Relaxed structures: amorphous Si52Y35Al13 oxide

A learned potential made each cell by melting and quenching, and DFT then relaxed it at 0 K.

A cell of the glass, with its volume free (Al5O65Si19Y13), relaxed in r2SCAN+rVV10:
102
Lattice="11.0344 0 0 0 11.0344 0 0 0 11.0344" pbc="T T T"
Al 1.994 7.51 0.248
O 8.496 2.56 0.387
O 3.218 8.844 0.383
Al 2.253 4.213 0.506
O 8.378 7.565 0.492
O 7.196 9.957 0.64
O 6.059 1.638 1.19
Si 8.325 8.988 1.301
O 9.686 9.744 1.483
Y 9.936 0.821 1.636
Si 7.333 2.513 1.587
O 3.395 3.221 1.586
O 6.794 4.066 1.641
O 5.515 6.72 1.919
Si 2.734 9.302 1.878
O 9.618 4.51 1.986
O 1.684 7.985 2.025
O 1.254 4.803 2.06
Y 8.025 5.946 2.131
O 2.152 10.752 2.118
O 0.33 2.408 2.288
Si 10.967 3.941 2.581
O 8.194 1.766 2.74
O 7.656 8.531 2.74
Y 4.987 4.583 2.759
O 4.023 9 2.876
Y 2.332 1.709 2.957
Si 4.915 7.626 3.077
O 9.734 6.872 3.445
Y 0.9 6.516 3.481
O 4.236 0.842 3.812
O 3.845 6.546 3.783
O 10.255 0.428 3.866
O 6.774 5.464 3.91
O 6.095 2.91 4.225
O 0.027 4.374 4.21
Si 7.249 9 4.246
O 5.794 8.196 4.357
O 3.588 3.29 4.468
O 6.868 10.527 4.527
Si 4.739 2.141 4.623
Y 8.364 1.157 4.959
O 1.259 1.804 4.965
Al 7.084 4.205 5.039
Si 9.551 7.322 5.003
Si 0.266 0.505 5.115
O 8.601 3.37 5.128
O 8.425 8.474 5.231
O 1.333 10.325 5.197
O 2.047 5.787 5.336
O 0.053 7.821 5.325
Y 4.537 10.11 5.305
Si 3.355 6.699 5.376
Al 9.868 4.448 5.566
O 2.937 8.259 5.596
O 9.18 6.027 5.877
Al 1.286 8.842 6.043
O 5.02 1.439 6.073
Y 1.753 3.668 6.063
O 10.212 0.575 6.326
O 4.58 6.251 6.265
O 6.558 4.539 6.646
O 10.864 4.05 6.892
O 5.792 9.355 6.851
O 7.75 1.412 7.232
Si 5.648 5.639 7.315
O 3.41 0.004 7.42
Si 4.157 1.402 7.452
O 3.402 2.848 7.547
O 1.105 8.954 7.763
O 6.469 6.932 7.941
O 2.075 4.825 8.113
Si 5.662 8.43 8.134
O 0.855 1.633 8.447
Y 9.863 0.665 8.479
O 4.778 5.001 8.495
O 5.272 1.562 8.613
Si 6.913 1.665 8.553
Si 3.42 4.165 8.656
O 4.182 8.266 8.676
O 10.562 6.816 8.787
Si 0.069 8.361 8.889
O 9.726 9.221 8.937
Y 0.016 4.588 8.966
O 9.582 2.849 9.093
O 6.729 8.932 9.331
O 7.007 3.074 9.373
Y 8.425 7.225 9.376
Y 2.935 9.866 9.379
O 7.429 0.444 9.56
Si 8.449 3.468 10.044
Si 1.069 1.663 10.05
O 8.703 5.072 10.059
O 3.493 3.643 10.158
O 1.053 8.489 10.18
Si 6.512 10.288 10.268
O 4.965 10.681 10.303
O 2.487 0.911 10.408
O 10.852 0.789 10.626
O 1.011 3.233 10.631
Y 4.443 1.803 10.932
O 2.167 5.866 10.935

A cell of the glass, with its volume free (Al5O65Si19Y13), relaxed in r2SCAN+rVV10:
102
Lattice="10.895 0 0 0 10.895 0 0 0 10.895" pbc="T T T"
O 0.544 4.134 0.338
Si 1.768 3.078 0.363
O 0.96 10.353 0.445
O 0.212 7.902 0.549
O 7.085 1.177 0.552
Y 9.511 5.061 0.597
O 3.03 4.064 0.704
Si 6.727 5.403 0.804
O 4.388 10.626 0.891
O 7.14 3.833 0.997
Y 1.784 6.065 0.969
O 5.252 5.919 1.134
O 6.406 8.73 1.071
Si 0.652 9.208 1.481
O 1.563 2.075 1.637
Si 6.935 2.323 1.637
O 7.828 6.124 1.788
Si 5.392 9.764 1.827
O 0.017 5.923 2.283
O 1.939 8.609 2.31
O 5.482 2.447 2.425
Y 4.279 4.332 2.472
O 4.538 8.541 2.599
O 10.39 9.513 2.582
O 3.083 6.376 2.833
O 7.942 2.168 2.94
Y 6.673 7.515 3.026
O 6.12 10.485 3.046
Si 1.355 2.548 3.167
Si 3.133 7.946 3.211
O 10.885 3.539 3.263
O 2.433 3.707 3.553
Si 0.067 5.198 3.703
O 5.747 5.497 3.798
O 8.846 7.784 3.902
O 1.122 1.283 4.115
Si 9.901 9.05 4.052
Y 6.14 1.362 4.262
O 9.449 5.152 4.376
Y 9.162 2.917 4.584
O 1.02 5.839 4.823
O 3.256 8.463 4.751
O 9.058 10.243 4.76
O 0.296 8.801 5.023
O 4.213 0.077 5.234
O 4.002 2.644 5.226
O 6.829 3.446 5.24
Si 6.196 4.95 5.238
Al 8.813 6.545 5.176
O 6.324 8.547 5.312
Al 4.695 9.236 5.512
Y 1.459 10.673 5.589
Y 2.517 4.404 5.739
O 8.152 1.357 5.829
O 7.314 5.958 5.822
O 0.531 3.4 5.947
Si 4.205 1.416 6.24
O 4.871 5.083 6.23
Si 8.988 10.893 6.278
O 9.109 7.543 6.571
O 10.507 0.196 6.828
O 5.726 1.531 6.79
O 8.869 3.701 6.782
Al 7.438 8.423 6.765
Y 0.518 7.472 6.947
Al 7.243 2.572 7.034
Si 10.484 3.859 7.164
O 2.497 6.325 7.196
O 4.596 9.296 7.244
O 2.958 1.217 7.293
O 8.044 10.019 7.27
O 1.959 9.385 7.363
O 10.561 5.425 7.533
Si 4.984 4.575 7.811
O 3.661 3.647 7.952
O 6.472 4.013 7.96
O 6.97 7.52 8.167
Si 3.336 9.309 8.199
O 10.708 2.723 8.312
Y 8.273 5.65 8.299
O 8.061 1.779 8.437
Si 3.068 6.436 8.698
Al 3.3 2.162 8.814
O 4.623 5.824 8.803
O 0.095 8.643 8.877
Si 9.369 2.414 9.216
O 3.533 7.976 9.152
Y 0.703 0.011 9.331
O 3.175 10.45 9.387
O 5.74 10.002 9.649
O 4.647 1.605 9.762
O 8.937 3.85 9.783
O 2.029 6.009 9.781
Y 7.81 10.851 9.823
O 1.942 2.144 9.92
O 9.638 6.545 9.897
Y 5.844 7.71 9.929
O 9.827 1.112 10.07
Si 10.092 8.078 10.107
Si 4.564 0.071 10.2
O 7.089 5.856 10.209
O 8.898 9.102 10.381

A cell of the glass, with its volume free (Al5O65Si19Y13), relaxed in r2SCAN+rVV10:
102
Lattice="10.8012 0 0 0 10.8012 0 0 0 10.8012" pbc="T T T"
Y 10.095 5.634 0.004
O 7.991 6.596 0.068
O 3.717 0.457 0.376
Si 8.944 1.865 0.391
Si 2.102 0.243 0.483
O 2.304 3.041 0.51
O 1.569 9.557 0.638
Y 6.69 4.787 0.731
O 8.414 3.349 0.796
O 7.909 0.757 0.875
O 5.271 6.835 0.898
O 9.611 9.391 0.97
O 3.836 4.784 1.214
Si 6.683 10.614 1.255
Al 0.87 2.576 1.373
O 0.027 4.088 1.448
O 10.164 1.602 1.492
O 10.582 7.009 1.601
Y 4.33 2.262 1.787
O 6.944 9.142 1.843
O 1.712 1.034 1.868
Si 4.148 6.259 1.91
O 2.709 7.016 1.867
O 8.418 5.386 2.218
O 5.697 0.505 2.318
Y 8.471 7.572 2.304
Al 9.294 3.919 2.368
O 6.03 3.435 2.559
Y 10.678 10.416 2.585
Al 1.104 7.051 2.67
O 4.743 5.893 3.379
O 1.122 8.683 3.383
O 8.305 2.672 3.64
O 3.761 9.063 3.631
O 3.721 1.848 3.811
O 9.078 9.421 3.789
O 10.38 3.738 3.896
O 6.77 7.44 3.928
Si 6.79 3.353 3.978
O 2.277 4.029 4.034
Y 5.789 9.588 3.981
O 0.692 6.153 4.083
O 7.181 4.893 4.384
Si 6.022 6.098 4.42
Si 2.364 9.025 4.357
Si 0.903 4.632 4.51
O 10.449 1.217 4.65
Si 9.56 2.568 4.778
O 1.957 10.6 4.772
Si 3.168 0.999 5.018
O 6.02 2.758 5.252
Si 8.723 9.887 5.308
O 7.49 0.132 5.35
O 4.404 0.233 5.749
Y 3.809 3.886 5.66
O 2.29 8.191 5.767
O 5.428 5.636 5.856
O 5.29 8.461 5.915
O 2.216 1.88 5.986
Al 0.723 0.633 6.096
O 0.484 4.389 6.071
O 9.102 3.007 6.218
O 8.023 8.591 6.155
O 10.115 9.973 6.195
O 2.806 5.581 6.368
O 9.027 5.976 6.91
Si 2.169 6.912 6.853
Si 6.539 8.444 6.927
Y 6.198 1.274 7.08
Y 7.02 4.822 7.209
Si 10.434 5.208 7.16
O 0.571 6.623 7.275
Y 3.793 9.538 7.388
O 1.65 10.515 7.53
O 10.752 1.46 7.608
O 5.026 3.253 7.649
Y 9.682 8.138 7.587
O 6.717 7.15 7.879
O 6.216 9.726 7.863
Al 9.364 2.615 8.092
O 7.58 2.658 8.07
O 2.747 7.631 8.168
O 10.165 4.292 8.492
O 4.464 0.622 8.592
Si 0.684 0.417 8.654
Si 5.036 3.729 9.215
O 10.508 10.052 9.18
O 6.168 4.934 9.311
O 3.551 4.408 9.385
O 8.439 8.798 9.374
O 9.539 1.855 9.732
O 4.012 9.096 9.719
O 10.692 7.674 9.79
Si 4.597 10.601 9.945
O 1.47 0.962 9.959
Y 6.497 7.913 9.98
Si 9.796 9.01 10.238
Y 2.176 7.764 10.315
O 1.626 5.615 10.543
O 5.343 2.88 10.575
O 6.062 10.317 10.565
Si 2.748 4.492 10.77

A cell of the glass, with its volume free (Al5O65Si19Y13), relaxed in r2SCAN+rVV10:
102
Lattice="10.9905 0 0 0 10.9905 0 0 0 10.9905" pbc="T T T"
O 5.513 6.082 0.089
O 10.105 2.732 0.326
O 8.573 4.876 0.384
Y 2.104 0.708 0.73
O 3.017 5.738 0.714
Si 9.665 6.06 0.715
Si 4.423 9.855 0.737
O 7.774 2.276 0.856
Y 5.462 1.811 0.965
O 0.194 5.353 0.965
Al 9.341 1.167 1.092
Si 4.535 5.303 1.139
O 7.655 9.237 1.112
O 4.916 8.511 1.389
O 4.608 3.746 1.46
Si 1.66 5.899 1.587
O 1.481 7.509 1.701
O 4.023 0.053 1.809
O 10.174 9.596 1.769
O 10.977 1.037 1.895
O 2.251 2.391 1.993
O 9.162 6.695 2.111
Y 6.579 7.669 2.311
Si 8.626 9.748 2.284
Y 0.336 3.253 2.397
O 8.477 0.372 2.537
O 5.14 5.896 2.588
O 1.698 9.985 2.679
O 1.793 5 2.91
Al 0.096 10.631 2.967
O 5.712 1.562 3.146
Si 1.561 8.395 3.067
O 7.161 4.22 3.335
O 8.415 8.742 3.543
Y 3.261 3.327 3.708
Al 9.632 7.419 3.662
O 0.179 8.194 3.847
Si 5.94 5.09 3.866
Y 7.531 2.263 4.011
O 2.825 7.956 3.969
O 9.708 2.848 4.099
O 5.723 8.793 4.078
Y 4.628 10.86 4.064
O 1.178 2.854 4.5
O 6.584 6.459 4.543
O 10.702 10.893 4.607
O 4.898 4.326 4.775
O 9.448 6.204 4.835
O 3.663 1.662 5.198
Si 10.796 2.947 5.321
Si 5.947 7.752 5.312
Si 3.078 8.217 5.561
O 3.578 9.767 5.748
O 6.12 10.94 5.732
O 4.467 7.426 5.986
Si 10.342 0.133 6.123
O 10.648 4.29 6.217
Si 9.672 5.584 6.279
O 7.401 2.158 6.379
O 8.765 10.886 6.425
O 10.541 1.758 6.487
O 1.846 7.824 6.463
O 6.769 8.238 6.622
Si 7.278 0.552 6.681
Si 3.233 2.077 6.683
O 2.561 3.552 6.812
O 8.285 5.206 7.037
O 0.293 10.351 7.223
O 2.142 1.074 7.325
O 10.261 6.758 7.288
Y 5.094 9.657 7.429
Al 0.939 7.111 7.748
O 4.491 2.049 7.771
Y 6.859 3.772 7.951
O 6.74 0.094 8.146
Si 1.64 10.77 8.109
O 1.688 5.664 8.211
Y 8.152 7.255 8.235
Si 2.094 4.158 8.296
O 2.956 9.835 8.332
O 6.243 5.808 8.607
O 9.013 9.115 8.901
Y 10.436 1.863 9.009
O 0.956 3.217 8.952
O 3.474 4.011 9.188
O 4.079 7.49 9.187
O 1.12 8.136 9.215
Si 4.295 2.621 9.343
O 8.536 3.121 9.304
O 6.495 8.148 9.547
O 0.959 0.139 9.578
Si 5.498 6.839 9.61
Al 2.777 8.55 9.569
O 5.817 2.906 9.807
Y 7.447 10.145 10.018
O 3.602 1.641 10.408
Y 10.496 9.143 10.355
O 9.648 7.075 10.481
O 9.332 0.261 10.573
O 5.486 10.671 10.803
Si 8.615 3.344 10.915
O 2.979 9.57 10.98

A cell of the glass, with its volume free (Al5O65Si19Y13), relaxed in r2SCAN+rVV10:
102
Lattice="11.0727 0 0 0 11.0727 0 0 0 11.0727" pbc="T T T"
Si 7.607 1.884 0.179
Y 5.736 4.398 0.269
O 7.884 7.449 0.28
Al 4.894 1.116 0.719
O 9.681 5.155 0.732
O 9.065 2.065 0.84
O 0.274 7.18 0.891
O 5.018 7.11 1.134
Si 2.053 1.969 1.234
O 6.292 2.062 1.159
Y 6.202 8.922 1.177
O 3.67 2.24 1.26
O 2.612 6.031 1.349
O 2.336 8.897 1.283
Al 8.423 6.214 1.402
O 4.452 10.597 1.422
Y 9.511 10.943 1.46
O 1.922 0.367 1.586
O 7.129 5.159 1.73
Si 2.92 10.22 1.975
Si 4.003 6.388 2.132
Y 10.222 3.29 2.316
O 1.469 2.929 2.361
O 8.107 9.423 2.391
O 4.64 4.968 2.588
O 10.621 8.988 2.777
O 10.287 1.125 2.949
Y 1.122 7.392 2.929
O 8.804 6.928 2.965
O 0.322 5.238 3.341
Si 9.17 8.486 3.262
O 5.695 8.773 3.279
O 3.41 7.204 3.446
O 7.429 0.715 3.549
O 8.292 3.392 3.494
O 2.84 9.967 3.611
Y 3.602 3.224 3.716
O 5.832 2.892 3.805
Y 6.65 4.964 3.799
Si 7.284 2.227 4.045
Al 4.643 8.042 4.423
O 3.115 1.325 4.588
Al 10.649 1.258 4.622
Y 6.961 9.981 4.569
O 10.797 2.991 4.652
Si 0.533 4.385 4.714
O 8.918 8.902 4.833
Si 2.376 11.022 4.822
O 0.752 11.065 4.954
O 2.061 4.072 5.105
O 5.529 6.695 5.119
O 0.787 7.825 5.257
O 4.516 4.376 5.526
O 7.551 2.252 5.692
O 4.902 9.215 5.743
O 9.615 0.642 5.94
O 10.99 5.29 5.91
Si 5.337 5.548 6.278
Y 10.556 9.563 6.338
O 2.668 10.34 6.27
Si 0.557 6.682 6.381
O 6.833 5.041 6.513
Si 8.168 1.055 6.605
O 7.251 10.779 6.581
Si 3.989 9.755 6.98
Y 2.952 3.989 7.166
O 10.374 7.352 7.235
O 1.868 6.331 7.274
O 4.431 5.894 7.599
O 4.769 10.939 7.805
O 4.404 2.536 7.999
O 3.581 8.629 8.028
O 8.023 1.618 8.106
Y 7.578 3.83 8.168
Al 3.207 6.986 8.222
O 1.444 3.091 8.334
O 9.309 5.021 8.301
Si 9.559 6.571 8.434
O 9.211 10.199 8.353
O 0.593 9.542 8.478
Si 4.169 1.138 8.723
O 8.228 7.465 8.66
Y 7.04 10.604 8.87
O 11.018 1.012 8.978
O 2.612 0.825 9.105
Si 10.56 10.541 9.167
Si 1.309 1.841 9.293
O 10.569 6.813 9.715
O 6.544 5.774 9.766
O 2.595 6.857 9.882
Si 7.14 7.272 9.868
O 6.286 8.677 9.865
O 5.082 0.872 10.055
O 7.231 3.082 10.211
O 3.725 4.532 10.463
Y 1.168 8.595 10.493
O 1.031 4.919 10.754
Si 2.551 5.507 10.849
O 10.611 10.141 10.759
O 7.637 0.238 10.929
O 1.287 2.166 10.9
Si 10.884 5.927 11.064
